Relaxed structures: Pmmn CuTe(001) on P42/mnm TiO2(110)

6 cells of CuTe(001) on 4 of TiO2(110), with [100] along [1-10]; the film is strained by +1.5% and −1.0% in the plane and −0.4% along its normal. The learned potential PET-MAD placed the film on the substrate, for up to three pairs of terminations. DFT then relaxed up to 6 Å on each side of the interface, with the rest of the substrate held and the rest of the film rigid, and the same atoms of each slab alone.

The interface (24 Cu, 96 O, 24 Te and 48 Ti atoms), relaxed in r2SCAN+rVV10:
192
Lattice="0 6.4877 0 -11.8296 0 0 0 0 46.08" pbc="T T F"
O -11.819 6.484 7.023
O -8.862 6.484 7.023
O -5.905 6.484 7.023
O -2.947 6.484 7.023
Ti -10.333 0.003 8.085
Ti -7.375 0.003 8.085
Ti -4.418 0.003 8.085
Ti -1.461 0.003 8.085
O -10.346 2.026 8.151
O -7.389 2.026 8.151
O -4.431 2.026 8.151
O -1.474 2.026 8.151
O -10.345 4.46 8.157
O -7.387 4.46 8.157
O -4.43 4.46 8.157
O -1.473 4.46 8.157
Ti -11.826 3.245 8.479
Ti -8.869 3.245 8.479
Ti -5.911 3.245 8.479
Ti -2.954 3.245 8.479
O -8.872 0.003 9.562
O -5.915 0.003 9.562
O -2.957 0.003 9.562
O 0 0.003 9.562
O -8.872 3.242 10.276
O -5.915 3.242 10.276
O -2.957 3.242 10.276
O 0 3.242 10.276
Ti -11.818 6.487 11.414
Ti -8.861 6.487 11.414
Ti -5.903 6.487 11.414
Ti -2.946 6.487 11.414
O -10.351 1.298 11.523
O -7.394 1.298 11.523
O -4.436 1.298 11.523
O -1.479 1.298 11.523
O -10.352 5.187 11.522
O -7.394 5.187 11.522
O -4.437 5.187 11.522
O -1.48 5.187 11.522
Ti -10.351 3.243 11.634
Ti -7.394 3.243 11.634
Ti -4.437 3.243 11.634
Ti -1.479 3.243 11.634
O -8.872 3.244 12.81
O -5.915 3.244 12.81
O -2.957 3.244 12.81
O 0 3.244 12.81
O -8.872 0 13.514
O -5.915 0 13.514
O -2.957 0 13.514
O 0 0 13.514
Ti -10.351 0 14.784
Ti -7.394 0 14.784
Ti -4.436 0 14.784
Ti -1.479 0 14.784
O -10.351 1.974 14.784
O -7.394 1.974 14.784
O -4.436 1.974 14.784
O -1.479 1.974 14.784
Ti -8.872 3.244 14.784
Ti -5.915 3.244 14.784
Ti -2.957 3.244 14.784
Ti 0 3.244 14.784
O -10.351 4.514 14.784
O -7.394 4.514 14.784
O -4.436 4.514 14.784
O -1.479 4.514 14.784
O -8.872 0 16.054
O -5.915 0 16.054
O -2.957 0 16.054
O 0 0 16.054
O -8.872 3.244 16.758
O -5.915 3.244 16.758
O -2.957 3.244 16.758
O 0 3.244 16.758
Ti -8.872 0 18.028
Ti -5.915 0 18.028
Ti -2.957 0 18.028
Ti 0 0 18.028
O -10.351 1.27 18.028
O -7.394 1.27 18.028
O -4.436 1.27 18.028
O -1.479 1.27 18.028
Ti -10.351 3.244 18.028
Ti -7.394 3.244 18.028
Ti -4.436 3.244 18.028
Ti -1.479 3.244 18.028
O -10.351 5.218 18.028
O -7.394 5.218 18.028
O -4.436 5.218 18.028
O -1.479 5.218 18.028
O -8.872 3.244 19.297
O -5.915 3.244 19.297
O -2.957 3.244 19.297
O 0 3.244 19.297
O -8.872 0 20.002
O -5.915 0 20.002
O -2.957 0 20.002
O 0 0 20.002
Ti -10.353 0.025 21.187
Ti -7.394 0.027 21.187
Ti -4.436 0.029 21.19
Ti -1.481 0.027 21.19
O -10.35 1.954 21.274
O -7.394 1.954 21.274
O -4.437 1.954 21.272
O -1.477 1.954 21.272
O -10.35 4.543 21.28
O -7.396 4.543 21.279
O -4.438 4.544 21.279
O -1.478 4.543 21.279
Ti -8.876 3.266 21.364
Ti -5.918 3.268 21.361
Ti -2.96 3.269 21.36
Ti -0.003 3.266 21.363
O -8.872 0.005 22.552
O -5.915 0.004 22.554
O -2.957 0.004 22.557
O 0 0.004 22.554
O -11.826 3.248 23.231
O -8.872 3.247 23.238
O -5.917 3.249 23.23
O -2.957 3.249 23.223
Ti -8.872 0 24.35
Ti -5.915 0 24.354
Ti -2.958 0.001 24.359
Ti 0 0 24.354
O -10.349 1.218 24.674
O -7.395 1.218 24.673
O -4.438 1.217 24.677
O -1.477 1.217 24.677
Ti -10.348 3.244 24.689
Ti -7.399 3.243 24.688
Ti -4.442 3.244 24.674
Ti -1.476 3.244 24.675
O -10.35 5.269 24.669
O -7.396 5.269 24.67
O -4.438 5.27 24.673
O -1.477 5.27 24.672
O -2.958 3.244 25.747
O -8.873 3.244 25.779
O -5.912 3.244 25.762
O -0.003 3.244 25.764
Te -10.806 1.605 28.446
Te -6.883 1.604 28.446
Te -2.929 1.595 28.445
Te -10.806 4.884 28.446
Te -6.883 4.884 28.446
Te -2.929 4.893 28.445
Cu -8.844 1.648 30.122
Cu -4.905 1.654 30.106
Cu -0.954 1.654 30.108
Cu -8.844 4.84 30.122
Cu -4.905 4.834 30.106
Cu -0.953 4.834 30.107
Cu -10.814 -0.001 30.573
Cu -6.874 0.001 30.573
Cu -2.929 0 30.569
Cu -10.814 3.244 30.59
Cu -6.874 3.244 30.589
Cu -2.929 3.244 30.583
Te -8.844 0.001 32.244
Te -4.9 0 32.232
Te -0.958 0.001 32.233
Te -8.844 3.244 32.267
Te -4.9 3.244 32.259
Te -0.959 3.244 32.26
Te -10.815 1.622 35.504
Te -6.872 1.622 35.504
Te -2.929 1.622 35.504
Te -10.815 4.866 35.504
Te -6.872 4.866 35.504
Te -2.929 4.866 35.504
Cu -8.841 1.629 37.177
Cu -4.898 1.629 37.177
Cu -0.955 1.629 37.177
Cu -8.841 4.873 37.177
Cu -4.898 4.873 37.177
Cu -0.955 4.873 37.177
Cu -10.816 0.002 37.645
Cu -6.873 0.002 37.645
Cu -2.929 0.002 37.645
Cu -10.816 3.245 37.645
Cu -6.873 3.245 37.645
Cu -2.929 3.245 37.645
Te -8.846 3.243 39.328
Te -4.903 3.243 39.328
Te -0.96 3.243 39.328
Te -8.846 6.486 39.328
Te -4.903 6.486 39.328
Te -0.96 6.486 39.328

The strained slab of Pmmn CuTe(001) alone (24 Cu and 24 Te atoms), relaxed in r2SCAN+rVV10:
48
Lattice="0 6.4877 0 -11.8296 0 0 0 0 24" pbc="T T F"
Te -10.81 1.626 6.601
Te -6.866 1.627 6.601
Te -2.923 1.626 6.601
Te -10.81 4.871 6.601
Te -6.866 4.871 6.601
Te -2.923 4.871 6.601
Cu -8.838 1.627 8.27
Cu -4.895 1.63 8.27
Cu -0.952 1.629 8.27
Cu -8.838 4.871 8.27
Cu -4.895 4.869 8.27
Cu -0.952 4.867 8.27
Cu -10.81 0.004 8.738
Cu -6.866 0.005 8.738
Cu -2.924 0.005 8.738
Cu -10.809 3.25 8.739
Cu -6.867 3.248 8.739
Cu -2.924 3.249 8.739
Te -8.838 0.005 10.401
Te -4.895 0.005 10.4
Te -0.952 0.005 10.4
Te -8.838 3.249 10.401
Te -4.895 3.249 10.402
Te -0.951 3.249 10.402
Te -10.81 1.631 13.554
Te -6.867 1.631 13.554
Te -2.924 1.631 13.554
Te -10.81 4.874 13.554
Te -6.867 4.874 13.554
Te -2.924 4.874 13.554
Cu -8.836 1.637 15.228
Cu -4.893 1.637 15.228
Cu -0.95 1.637 15.228
Cu -8.836 4.881 15.228
Cu -4.893 4.881 15.228
Cu -0.95 4.881 15.228
Cu -10.811 0.01 15.696
Cu -6.868 0.01 15.696
Cu -2.925 0.01 15.696
Cu -10.811 3.254 15.696
Cu -6.868 3.254 15.696
Cu -2.925 3.254 15.696
Te -8.841 0.007 17.379
Te -4.898 0.007 17.379
Te -0.955 0.007 17.379
Te -8.841 3.251 17.379
Te -4.898 3.251 17.379
Te -0.955 3.251 17.379
